Relaxed point defects in InTaZn2N4 (I-42m)

Each is one defect in a periodic cell, named by the atoms that it adds and removes. Nearby atoms may have rearranged, and its site needn't be the most stable one. Unless it was free, the lattice is the bulk crystal's, which may come from another functional.

La in place of one Zn atom (In16LaN64Ta16Zn31, charge +1), loosely relaxed in r2SCAN+rVV10:
128
Lattice="0 -9.5762 -9.1366 -9.5762 0 -9.1366 9.5762 0 -9.1366" pbc="T T T"
La -0.005 -7.179 -25.116
N -1.266 -8.625 -23.803
In -2.455 -7.169 -22.725
In 2.452 -7.191 -22.726
Ta 0.019 -4.707 -22.74
N -3.691 -8.496 -21.651
N 1.091 -8.46 -21.668
N -1.091 -5.905 -21.667
Zn 4.765 -7.197 -20.576
Zn 0.002 -7.182 -20.521
N -6.004 -8.316 -19.503
N -1.286 -8.304 -19.414
N 3.497 -8.298 -19.429
N -3.497 -6.063 -19.427
N 1.287 -6.057 -19.413
N -1.285 -3.493 -19.414
In 4.774 -9.575 -18.276
Ta -2.396 -7.183 -18.269
Ta 2.397 -7.179 -18.269
In -4.776 -4.786 -18.275
In -0.004 -4.782 -18.264
N -8.14 -8.438 -17.31
N -3.514 -8.294 -17.117
N 1.283 -8.293 -17.121
N 6.074 -8.273 -17.139
N -6.075 -6.09 -17.139
N -1.283 -6.069 -17.12
N 3.514 -6.069 -17.117
N -3.505 -3.504 -17.122
N 1.279 -3.5 -17.12
N -1.276 -1.252 -17.127
Zn 2.395 -9.573 -15.988
Zn -4.795 -7.183 -15.989
Zn 0 -7.181 -15.991
Zn 4.795 -7.179 -15.987
Zn -7.119 -4.751 -16.004
Zn -2.394 -4.788 -15.988
Zn 2.393 -4.787 -15.994
Zn -0.004 -2.387 -15.994
Zn 2.428 -0.059 -15.979
N -5.931 -8.453 -14.852
N -1.113 -8.463 -14.859
N 3.681 -8.461 -14.856
N -3.682 -5.901 -14.859
N 1.113 -5.899 -14.859
N 5.93 -5.908 -14.851
N -5.887 -3.656 -14.856
N -1.113 -3.667 -14.861
N 3.678 -3.676 -14.858
N -3.691 -1.131 -14.856
N 1.088 -1.105 -14.841
N -8.312 -5.737 -14.67
In -2.4 -7.183 -13.718
In 2.398 -7.178 -13.715
Ta -4.785 -4.782 -13.708
Ta -0.002 -4.785 -13.713
Ta 4.799 -4.784 -13.714
In -2.4 -2.396 -13.709
In 2.393 -2.405 -13.708
Ta 4.776 -0.002 -13.714
Ta -0.022 -0.082 -13.602
N -3.689 -8.465 -12.567
N 1.123 -8.469 -12.566
N -1.124 -5.894 -12.567
N 3.689 -5.897 -12.566
N -3.685 -3.661 -12.566
N 1.118 -3.684 -12.553
N 5.906 -3.67 -12.557
N -5.892 -1.126 -12.566
N 3.67 -1.117 -12.559
N -5.886 -5.866 -12.517
N -8.442 -3.606 -12.473
N -1.136 -1.181 -12.472
Zn 0 -7.181 -11.462
Zn -2.416 -4.775 -11.453
Zn 4.811 -7.165 -11.438
Zn -7.169 -4.764 -11.39
Zn 2.411 -4.787 -11.438
Zn 7.181 -4.771 -11.408
Zn -4.788 -2.393 -11.421
Zn 0.018 -2.419 -11.404
Zn 4.788 -2.393 -11.424
Zn 9.558 -2.367 -11.404
Zn -2.408 -0.023 -11.389
Zn 2.395 -0.016 -11.409
N -3.573 -6.046 -10.365
N -1.279 -8.274 -10.316
N 1.278 -6.088 -10.315
N -6.054 -3.497 -10.272
N -1.312 -3.494 -10.323
N 3.511 -3.511 -10.287
N -8.265 -1.292 -10.321
N -3.523 -1.289 -10.272
N 1.285 -1.292 -10.277
N 6.064 -1.275 -10.286
In 0.013 -4.732 -9.251
Ta -2.472 -7.163 -9.24
Ta 2.472 -7.199 -9.241
In -4.79 -4.782 -9.132
Ta -7.179 -2.395 -9.137
Ta -2.397 -2.391 -9.137
Ta 2.398 -2.404 -9.132
Ta 7.177 -2.382 -9.132
In -4.787 -0.003 -9.132
In 0.003 -0.003 -9.127
N -1.44 -5.922 -8.173
N -3.523 -3.49 -7.986
N 1.274 -3.535 -7.992
N -6.054 -1.296 -7.986
N -1.279 -1.286 -7.984
N 3.504 -1.282 -7.985
Zn 0.004 -2.401 -6.858
Zn 4.787 -2.393 -6.858
Zn -2.392 0.001 -6.857
Zn 7.117 -0.034 -6.867
Zn -2.428 -4.724 -6.84
Zn -4.788 -2.393 -6.85
N -1.09 -3.679 -5.703
N -3.678 -1.109 -5.722
N 1.112 -1.118 -5.726
In -2.396 -2.38 -4.569
In 2.398 -2.389 -4.574
Ta 0.001 -0.002 -4.577
Ta 4.785 -0.004 -4.57
N -1.118 -1.102 -3.416
Zn -2.412 0 -2.302
Zn 2.415 -0.012 -2.316
In -0.015 -0.055 -0.114

La in place of one Zn atom (In8LaN32Ta8Zn15, charge +1), relaxed in HSE06:
64
Lattice="-9.5762 0 0 0 -9.5762 0 -4.7881 -4.7881 9.1366" pbc="T T T"
In -4.793 -4.777 0.009
In -4.784 -0.013 0.008
N -8.146 -8.433 0.971
N -1.433 -5.925 0.969
N -3.502 -8.274 1.133
N -6.073 -6.091 1.133
N -8.306 -3.525 1.118
N -3.523 -3.484 1.129
N -6.055 -1.304 1.13
N -1.27 -1.265 1.117
Zn -7.137 -9.632 2.298
Zn -2.452 -9.624 2.263
La -9.582 -7.181 2.289
Zn -4.787 -7.181 2.29
Zn -7.125 -4.743 2.264
Zn -2.438 -4.731 2.298
Zn -9.575 -2.393 2.269
Zn -4.787 -2.393 2.282
N -8.487 -10.682 3.432
N -3.698 -10.705 3.437
N -5.918 -8.451 3.446
N -3.658 -5.91 3.446
N -10.666 -3.678 3.432
N -5.88 -3.657 3.433
N -10.837 -8.62 3.597
N -8.316 -5.748 3.593
Ta -4.804 -9.587 4.57
Ta -4.773 -4.779 4.568
Ta -9.55 -4.713 4.647
In -7.172 -2.389 4.555
In -2.406 -2.4 4.557
Ta -9.603 -9.656 4.65
In -7.114 -7.174 4.677
In -2.462 -7.191 4.675
N -5.916 -10.685 5.709
N -8.497 -8.439 5.685
N -10.66 -5.922 5.685
N -3.665 -3.68 5.708
N -10.73 -10.751 5.766
N -3.713 -8.503 5.753
N -5.863 -5.861 5.753
N -8.422 -3.618 5.762
Zn -4.789 -11.971 6.832
Zn -7.208 -9.566 6.827
Zn -11.95 -4.8 6.831
Zn -9.577 -11.975 6.852
Zn -11.979 -9.598 6.87
Zn -9.578 -7.182 6.866
Zn -4.79 -7.184 6.851
Zn -7.17 -4.765 6.871
N -10.804 -13.127 7.941
N -8.357 -10.817 7.941
N -6.048 -13.051 8.015
N -13.105 -10.886 8.011
N -10.86 -8.306 7.994
N -6.112 -8.261 7.951
N -13.048 -6.106 7.953
N -8.294 -6.056 7.992
In -4.796 -9.511 9.025
In -4.781 -4.852 9.026
Ta -11.895 -11.994 9.051
Ta -7.258 -11.946 9.051
Ta -11.961 -7.198 9.13
Ta -7.192 -7.168 9.129

La in place of one Zn atom (In8LaN32Ta8Zn15, atomic moments summing to 0.5 μB), relaxed in HSE06:
64
Lattice="-9.5762 0 0 0 -9.5762 0 -4.7881 -4.7881 9.1366" pbc="T T T"
In -4.796 -4.775 0.007
In -4.786 -0.011 0.01
N -8.142 -8.431 0.97
N -1.434 -5.927 0.968
N -3.5 -8.275 1.137
N -6.074 -6.091 1.136
N -8.3 -3.522 1.123
N -3.521 -3.484 1.13
N -6.056 -1.309 1.132
N -1.275 -1.275 1.123
Zn -7.136 -9.633 2.297
Zn -2.448 -9.625 2.264
La -9.577 -7.177 2.287
Zn -4.789 -7.184 2.29
Zn -7.126 -4.745 2.267
Zn -2.437 -4.733 2.297
Zn -9.576 -2.397 2.271
Zn -4.788 -2.397 2.283
N -8.487 -10.682 3.428
N -3.699 -10.705 3.435
N -5.913 -8.459 3.442
N -3.668 -5.905 3.442
N -10.67 -3.678 3.431
N -5.88 -3.659 3.434
N -10.833 -8.621 3.594
N -8.321 -5.747 3.595
Ta -9.599 -9.653 4.645
Ta -4.8 -9.586 4.569
Ta -4.78 -4.779 4.569
Ta -9.558 -4.713 4.646
In -7.174 -2.387 4.556
In -2.407 -2.4 4.56
In -7.116 -7.179 4.672
In -2.46 -7.183 4.667
N -5.911 -10.683 5.71
N -8.497 -8.443 5.691
N -10.66 -5.917 5.696
N -3.668 -3.683 5.71
N -10.724 -10.748 5.764
N -3.71 -8.5 5.75
N -5.865 -5.864 5.754
N -8.425 -3.621 5.76
Zn -4.787 -11.97 6.832
Zn -7.207 -9.569 6.83
Zn -11.952 -4.797 6.836
Zn -9.574 -11.973 6.851
Zn -11.976 -9.597 6.867
Zn -9.575 -7.181 6.867
Zn -4.787 -7.183 6.852
Zn -7.174 -4.767 6.87
N -10.803 -13.12 7.94
N -8.353 -10.819 7.943
N -6.111 -8.261 7.949
N -6.05 -13.049 8.007
N -13.1 -10.886 8.004
N -10.863 -8.302 7.991
N -13.051 -6.103 7.956
N -8.292 -6.057 7.994
In -4.792 -9.512 9.027
In -4.788 -4.849 9.033
Ta -11.895 -11.989 9.051
Ta -7.256 -11.95 9.053
Ta -11.963 -7.195 9.128
Ta -7.193 -7.171 9.127
